Relaxed surfaces of Co3Ni4 (I4/mmm)

Miller indices refer to the conventional cell with roughly a = 2.5 Å, c = 24.8 Å. A slab's termination, or an adsorbate's site, needn't be the most stable one. Unless it was free, the lattice is the bulk crystal's, which may come from another functional.

A (107) slab (18 Co and 24 Ni atoms, net moment 51 μB), relaxed in r2SCAN:
42
Lattice="2.4592 0 0 -1.2296 14.9766 0 0 0 24.0964" pbc="T T F"
Ni 1.23 2.217 7.039
Ni 1.23 10.76 7.029
Co 0 12.879 7.022
Co 0 0.083 7.072
Ni 0 4.351 7.056
Co 1.23 6.481 7.098
Ni 0 8.628 7.067
Ni 1.23 0.802 9.02
Ni 0 2.948 9.039
Co 1.23 5.081 9.033
Ni 0 7.221 9.048
Ni 1.23 9.377 9.048
Co 0 11.526 8.982
Co 1.23 13.653 8.976
Ni 0 1.529 11.044
Co 1.23 3.67 11.044
Co 1.23 12.209 11.03
Ni 0 14.35 11.011
Ni 0 5.808 11.055
Ni 1.23 7.958 11.067
Co 0 10.082 11.055
Ni 0 0.12 13.042
Co 1.23 10.823 13.042
Ni 0 12.946 13.029
Co 1.23 2.258 13.052
Ni 0 4.399 13.053
Ni 1.23 6.555 13.085
Co 0 8.695 13.066
Ni 0 11.528 15.048
Ni 1.23 13.683 15.048
Co 1.23 0.846 15.064
Ni 0 2.979 15.057
Ni 1.23 5.125 15.076
Co 0 7.251 15.121
Co 1.23 9.378 15.114
Ni 0 1.577 17.04
Co 0 5.845 17.024
Ni 1.23 12.276 17.029
Co 0 14.424 16.999
Ni 1.23 3.711 17.058
Co 1.23 8.025 17.074
Ni 0 10.144 17.067

A (001) slab (3 Co and 4 Ni atoms, net moment 8.6 μB), relaxed in r2SCAN with the first 3 atoms held:
7
Lattice="2.4592 0 0 0 2.4592 0 0 0 24.5093" pbc="T T F"
Co 0 0 10.495
Ni 1.23 1.23 12.238
Ni 0 0 14.005
Ni 0 0 7.034
Co 1.23 1.23 8.712
Co 1.23 1.23 15.767
Ni 0 0 17.433

A (110) slab (18 Co and 24 Ni atoms, net moment 51.5 μB), relaxed in r2SCAN:
42
Lattice="3.4778 0 0 -1.7389 12.2564 0 0 0 22.7144" pbc="T T F"
Co 0 0 7.05
Co 1.739 5.232 7.003
Co 0 7.025 7.003
Ni 1.739 1.746 7.083
Ni 0 3.484 7.066
Ni 1.739 8.773 7.066
Ni 0 10.51 7.083
Ni 1.739 3.521 8.74
Co 0 5.261 8.699
Co 1.739 6.995 8.699
Ni 0 8.736 8.74
Co 1.739 0 8.75
Ni 0 1.745 8.753
Ni 1.739 10.511 8.753
Co 0 0 10.507
Ni 1.739 1.756 10.492
Ni 0 3.529 10.488
Co 1.739 5.264 10.481
Co 0 6.993 10.481
Ni 1.739 8.728 10.488
Ni 0 10.5 10.492
Co 1.739 0 12.208
Ni 0 1.756 12.222
Ni 1.739 3.529 12.227
Co 0 5.264 12.234
Co 1.739 6.993 12.234
Ni 0 8.728 12.227
Ni 1.739 10.5 12.222
Co 0 0 13.964
Ni 1.739 1.745 13.962
Ni 0 3.521 13.974
Co 1.739 5.261 14.016
Co 0 6.995 14.016
Ni 1.739 8.736 13.974
Ni 0 10.511 13.962
Ni 0 1.746 15.631
Ni 1.739 3.484 15.648
Ni 0 8.773 15.648
Ni 1.739 10.51 15.631
Co 1.739 0 15.665
Co 0 5.232 15.712
Co 1.739 7.025 15.712

A (217) slab (30 Co and 40 Ni atoms, net moment 86.4 μB), relaxed in r2SCAN:
70
Lattice="5.4988 0 0 0.5499 12.8466 0 0 0 23.4705" pbc="T T F"
Ni 1.658 0.159 7.134
Ni 4.96 3.829 7.15
Ni 1.097 5.659 7.115
Co 2.759 7.483 7.127
Co 4.431 9.335 7.122
Ni 0.557 11.18 7.115
Co 3.325 1.968 7.164
Ni 4.966 0.469 8.048
Co 1.116 2.322 8.023
Ni 2.743 4.135 8.02
Ni 4.401 5.979 8.011
Co 0.563 7.824 8
Co 2.197 9.663 7.982
Ni 3.85 11.479 8.025
Ni 2.757 0.79 9.147
Co 4.407 2.628 9.145
Ni 0.564 4.469 9.135
Ni 2.216 6.302 9.115
Co 3.858 8.133 9.096
Co 5.511 9.975 9.112
Ni 1.665 11.791 9.133
Co 2.189 2.963 10.144
Ni 5.495 6.653 10.136
Co 1.65 8.479 10.121
Co 3.306 10.293 10.138
Ni 0.547 1.131 10.164
Ni 3.85 4.796 10.153
Ni 4.949 12.124 10.17
Ni 3.85 1.461 11.225
Co 5.503 3.293 11.221
Ni 1.655 5.132 11.215
Ni 3.302 6.981 11.198
Co 4.949 8.807 11.2
Co 1.103 10.628 11.228
Ni 2.753 12.448 11.233
Co 3.295 3.627 12.25
Ni 4.949 5.459 12.245
Ni 1.096 7.319 12.237
Co 2.746 9.139 12.242
Ni 1.644 1.788 12.255
Co 4.399 10.96 12.271
Ni 0.547 12.786 12.272
Ni 3.303 0.267 13.335
Ni 4.948 2.124 13.317
Co 1.11 3.957 13.326
Ni 2.752 5.789 13.306
Ni 4.399 7.643 13.3
Co 0.543 9.473 13.333
Co 2.199 11.288 13.35
Ni 2.736 2.451 14.335
Co 4.391 4.292 14.325
Ni 0.542 6.13 14.324
Ni 2.184 7.976 14.337
Ni 1.083 0.618 14.355
Co 3.837 9.791 14.358
Co 5.49 11.633 14.374
Co 2.183 4.598 15.448
Ni 3.832 6.451 15.423
Ni 5.498 8.287 15.445
Ni 4.397 0.941 15.46
Ni 0.557 2.785 15.451
Co 1.652 10.103 15.488
Co 3.287 11.943 15.471
Ni 3.839 3.091 16.321
Co 5.473 4.951 16.307
Ni 1.641 6.761 16.337
Co 4.917 10.432 16.349
Co 1.09 12.284 16.343
Ni 2.203 1.261 16.356
Ni 3.292 8.586 16.356

A (109) slab (18 Co and 24 Ni atoms, net moment 51.2 μB), relaxed in r2SCAN with the first 16 atoms held:
42
Lattice="2.4592 0 0 -1.2296 16.513 0 0 0 24.6999" pbc="T T F"
Ni 0 13.69 10.389
Ni 1.23 15.825 10.66
Co 1.23 1.43 10.916
Co 0 3.547 11.171
Ni 1.23 5.665 11.426
Ni 0 7.8 11.698
Co 1.23 9.921 11.956
Ni 0 12.042 12.214
Ni 1.23 14.177 12.486
Co 0 16.295 12.741
Co 0 1.899 12.996
Ni 1.23 4.017 13.252
Ni 0 6.152 13.523
Co 1.23 8.273 13.781
Ni 0 10.394 14.039
Ni 1.23 12.529 14.311
Ni 0 2.65 7.061
Co 1.23 4.697 7.295
Co 0 6.847 7.596
Ni 1.23 8.962 7.809
Ni 0 11.078 8.073
Co 1.23 13.185 8.369
Ni 0 15.318 8.601
Ni 0 0.926 8.821
Co 1.23 3.055 9.056
Co 0 5.213 9.329
Ni 1.23 7.317 9.61
Ni 0 9.447 9.878
Co 1.23 11.565 10.123
Co 0 14.631 14.598
Co 0 0.226 14.863
Ni 1.23 2.366 15.072
Ni 0 4.511 15.331
Co 1.23 6.659 15.605
Ni 0 8.781 15.873
Ni 1.23 10.896 16.106
Co 0 13.011 16.33
Co 1.23 15.153 16.643
Ni 1.23 0.738 16.899
Ni 0 2.857 17.125
Co 1.23 4.979 17.357
Ni 0 7.026 17.608

A (105) slab (15 Co and 20 Ni atoms, net moment 42.7 μB), relaxed in r2SCAN with the first 13 atoms held:
35
Lattice="2.4592 0 0 -1.2296 13.7118 0 0 0 24.7038" pbc="T T F"
Co 0 2.949 10.464
Co 1.23 0.84 10.782
Ni 1.23 12.442 11.099
Ni 0 10.312 11.406
Co 1.23 8.199 11.722
Ni 0 6.086 12.038
Ni 1.23 3.955 12.345
Co 0 1.846 12.662
Co 0 13.449 12.98
Ni 1.23 11.34 13.298
Ni 0 9.209 13.604
Co 1.23 7.096 13.92
Ni 0 4.984 14.236
Ni 0 12.446 7.117
Co 1.23 10.371 7.421
Ni 0 8.261 7.676
Ni 1.23 6.153 7.982
Co 0 4.06 8.346
Co 1.23 1.931 8.601
Ni 1.23 13.57 8.872
Ni 0 11.412 9.232
Co 1.23 9.282 9.522
Ni 0 7.177 9.848
Ni 1.23 5.053 10.159
Ni 1.23 2.854 14.535
Co 0 0.738 14.899
Co 0 12.353 15.195
Ni 1.23 10.225 15.475
Ni 0 8.079 15.836
Co 1.23 5.999 16.054
Ni 0 3.879 16.393
Ni 1.23 1.78 16.726
Co 1.23 13.405 17.037
Co 0 11.251 17.282
Ni 1.23 9.194 17.604

A (109) slab (18 Co and 24 Ni atoms, net moment 51.3 μB), relaxed in r2SCAN with the first 16 atoms held:
42
Lattice="2.4592 0 0 -1.2296 16.513 0 0 0 24.716" pbc="T T F"
Ni 1.23 7.585 10.405
Co 0 9.703 10.66
Co 1.23 11.82 10.915
Ni 0 13.938 11.171
Ni 1.23 16.073 11.443
Co 1.23 1.681 11.701
Ni 0 3.802 11.959
Ni 1.23 5.937 12.23
Co 0 8.055 12.486
Co 1.23 10.172 12.741
Ni 0 12.29 12.996
Ni 1.23 14.425 13.268
Co 1.23 0.033 13.526
Ni 0 2.154 13.784
Ni 1.23 4.289 14.056
Co 0 6.407 14.311
Co 0 13.076 7.086
Co 1.23 15.164 7.341
Ni 1.23 0.749 7.555
Ni 0 2.858 7.817
Co 1.23 4.96 8.114
Ni 0 7.096 8.348
Ni 1.23 9.219 8.604
Co 0 11.332 8.765
Co 1.23 13.471 9.086
Ni 0 15.597 9.361
Ni 0 1.21 9.623
Co 1.23 3.331 9.867
Ni 0 5.448 10.137
Co 1.23 8.506 14.606
Ni 0 10.64 14.816
Ni 1.23 12.781 15.085
Co 0 14.9 15.338
Ni 0 0.531 15.587
Ni 1.23 2.682 15.922
Co 0 4.781 16.059
Co 1.23 6.914 16.375
Ni 0 9.015 16.641
Ni 1.23 11.137 16.876
Co 0 13.272 17.101
Ni 1.23 15.4 17.399
Ni 1.23 0.955 17.594

A (105) slab (15 Co and 20 Ni atoms, net moment 42.6 μB), relaxed in r2SCAN:
35
Lattice="2.4592 0 0 -1.2296 13.7118 0 0 0 24.6927" pbc="T T F"
Co 1.23 1.848 7.134
Ni 1.23 13.487 7.357
Ni 0 11.394 7.692
Co 1.23 9.293 8.042
Ni 0 7.191 8.292
Ni 1.23 5.088 8.576
Co 0 3.004 8.849
Co 1.23 0.828 9.184
Ni 1.23 12.428 9.549
Ni 0 10.305 9.863
Co 1.23 8.192 10.148
Ni 0 6.078 10.461
Ni 1.23 3.953 10.752
Co 0 1.853 11.053
Co 0 13.442 11.416
Ni 1.23 11.341 11.753
Ni 0 9.206 12.043
Co 1.23 7.096 12.346
Ni 0 4.987 12.649
Ni 1.23 2.852 12.939
Co 0 0.751 13.277
Co 0 12.34 13.639
Ni 1.23 10.24 13.94
Ni 0 8.115 14.231
Co 1.23 6.001 14.545
Ni 0 3.887 14.829
Ni 1.23 1.764 15.143
Co 1.23 13.364 15.508
Co 0 11.188 15.843
Ni 1.23 9.105 16.117
Ni 0 7.001 16.401
Co 1.23 4.9 16.651
Ni 0 2.798 17
Ni 1.23 0.706 17.336
Co 1.23 12.345 17.559

A (1 0 11) slab (21 Co and 28 Ni atoms, net moment 60.1 μB), relaxed in r2SCAN:
49
Lattice="2.4592 0 0 -1.2296 18.2525 0 0 0 25.3251" pbc="T T F"
Ni 0 2.388 7.052
Ni 0 12.584 7.328
Co 1.23 4.401 7.488
Co 1.23 14.59 7.795
Co 0 6.51 8.015
Ni 0 16.671 8.226
Ni 1.23 8.59 8.432
Ni 0 0.501 8.632
Ni 0 10.672 8.872
Co 1.23 2.595 9.078
Co 1.23 12.757 9.36
Co 0 4.717 9.571
Ni 0 14.859 9.859
Ni 1.23 6.788 10.066
Ni 1.23 16.964 10.319
Ni 0 8.883 10.535
Co 1.23 0.798 10.756
Co 1.23 10.951 11.003
Co 0 2.88 11.233
Ni 0 13.04 11.489
Ni 1.23 4.965 11.698
Ni 1.23 15.14 11.988
Ni 0 7.059 12.205
Co 0 17.227 12.441
Co 1.23 9.141 12.663
Co 0 1.056 12.884
Ni 0 11.223 13.12
Ni 1.23 3.143 13.337
Ni 1.23 13.318 13.627
Ni 0 5.243 13.836
Co 0 15.403 14.092
Co 1.23 7.331 14.322
Co 1.23 17.485 14.569
Ni 0 9.4 14.79
Ni 1.23 1.318 15.007
Ni 1.23 11.494 15.259
Ni 0 3.424 15.466
Co 0 13.565 15.754
Co 1.23 5.526 15.966
Co 1.23 15.687 16.247
Ni 0 7.611 16.453
Ni 0 17.782 16.693
Ni 1.23 9.692 16.893
Ni 0 1.611 17.099
Co 0 11.773 17.31
Co 1.23 3.693 17.53
Co 1.23 13.881 17.837
Ni 0 5.698 17.998
Ni 0 15.894 18.273

A (1 1 14) slab (27 Co and 36 Ni atoms, net moment 78.3 μB), relaxed in r2SCAN:
63
Lattice="3.4778 0 0 0 17.2737 0 0 0 23.9076" pbc="T T F"
Ni 0 0.1 7.117
Ni 0 5.007 7.103
Ni 0 7.49 7.072
Co 0 12.412 7.092
Ni 0 14.902 7.094
Co 0 2.539 7.179
Co 0 9.956 7.155
Co 1.739 1.33 8.233
Ni 1.739 3.803 8.228
Ni 1.739 6.261 8.211
Co 1.739 8.703 8.159
Co 1.739 11.25 8.168
Ni 1.739 13.695 8.196
Ni 1.739 16.143 8.228
Co 0 0.1 9.516
Ni 0 2.575 9.517
Ni 0 5.062 9.517
Co 0 7.525 9.47
Co 0 9.98 9.475
Ni 0 12.454 9.458
Ni 0 14.93 9.508
Ni 1.739 1.35 10.74
Ni 1.739 3.833 10.748
Co 1.739 6.31 10.727
Co 1.739 8.771 10.686
Ni 1.739 11.224 10.688
Ni 1.739 13.698 10.713
Co 1.739 16.171 10.735
Co 0 7.535 11.947
Ni 0 10 11.925
Ni 0 12.479 11.931
Ni 0 0.131 11.977
Ni 0 2.611 11.983
Co 0 5.076 11.961
Co 0 14.942 11.954
Ni 1.739 1.387 13.22
Co 1.739 3.839 13.221
Co 1.739 6.3 13.181
Ni 1.739 8.777 13.16
Ni 1.739 11.26 13.168
Co 1.739 13.713 13.173
Ni 1.739 16.186 13.194
Ni 0 0.156 14.45
Co 0 2.63 14.432
Co 0 5.085 14.438
Ni 0 7.549 14.391
Ni 0 10.035 14.39
Co 0 12.51 14.392
Ni 0 14.955 14.399
Co 1.739 1.36 15.739
Co 1.739 3.908 15.748
Ni 1.739 6.35 15.696
Ni 1.739 8.807 15.68
Co 1.739 11.281 15.675
Ni 1.739 13.742 15.68
Ni 1.739 16.189 15.711
Co 0 10.071 16.729
Co 0 0.199 16.815
Co 0 2.654 16.753
Ni 0 5.12 16.835
Ni 0 7.603 16.804
Ni 0 12.51 16.79
Ni 0 14.983 16.814

A (103) slab (15 Co and 20 Ni atoms, net moment 42.6 μB), relaxed in r2SCAN:
35
Lattice="2.4592 0 0 -1.2296 12.7994 0 0 0 25.4647" pbc="T T F"
Ni 1.23 7.269 7.107
Ni 0 12.658 7.454
Co 0 5.302 7.772
Co 1.23 10.676 8.116
Co 1.23 3.235 8.347
Ni 0 8.658 8.664
Ni 0 1.249 8.993
Ni 1.23 6.613 9.385
Ni 0 12.002 9.731
Co 0 4.561 10.014
Co 1.23 9.951 10.377
Co 1.23 2.547 10.675
Ni 0 7.938 11.065
Ni 0 0.543 11.409
Ni 1.23 5.883 11.713
Ni 0 11.286 12.06
Co 0 3.854 12.387
Co 1.23 9.256 12.732
Co 1.23 1.859 13.078
Ni 0 7.226 13.405
Ni 1.23 12.629 13.751
Ni 1.23 5.169 14.056
Ni 0 10.573 14.4
Co 0 3.165 14.789
Co 1.23 8.56 15.087
Co 1.23 1.151 15.451
Ni 0 6.51 15.734
Ni 1.23 11.898 16.079
Ni 1.23 4.463 16.472
Ni 0 9.854 16.801
Co 0 2.478 17.118
Co 1.23 7.836 17.348
Co 1.23 0.41 17.693
Ni 0 5.854 18.01
Ni 1.23 11.242 18.357

A (109) slab (18 Co and 24 Ni atoms, net moment 51.4 μB), relaxed in r2SCAN:
42
Lattice="2.4592 0 0 -1.2296 16.513 0 0 0 24.7165" pbc="T T F"
Co -0.001 5.266 7.109
Ni 1.233 7.339 7.315
Ni 0.003 9.453 7.591
Co 1.23 11.555 7.898
Ni 0.001 13.683 8.127
Ni 1.23 15.804 8.337
Co 1.232 1.404 8.572
Co -0.003 3.544 8.745
Ni 1.232 5.669 9.102
Ni 0.001 7.812 9.389
Co 1.233 9.928 9.643
Ni 0.001 12.046 9.925
Ni 1.23 14.18 10.186
Co 0 16.305 10.363
Co 0 1.889 10.609
Ni 1.229 4.007 10.857
Ni -0.001 6.151 11.182
Co 1.229 8.277 11.455
Ni 0.001 10.401 11.742
Ni 1.23 12.53 12.022
Co 0.001 14.643 12.268
Co -0.001 0.254 12.448
Ni 1.229 2.368 12.694
Ni -0.001 4.497 12.974
Co 1.23 6.621 13.261
Ni 0.001 8.747 13.535
Ni 1.231 10.891 13.86
Co 0 13.009 14.107
Co 1.229 15.106 14.353
Ni 1.229 0.718 14.531
Ni -0.001 2.852 14.792
Co 1.226 4.97 15.073
Ni -0.001 7.086 15.328
Ni 1.227 9.229 15.615
Co 0.003 11.354 15.971
Co 1.227 13.494 16.144
Ni 0 15.607 16.379
Ni -0.001 1.215 16.59
Co 1.229 3.343 16.818
Ni -0.003 5.445 17.126
Ni 1.226 7.559 17.401
Co 0.001 9.631 17.608
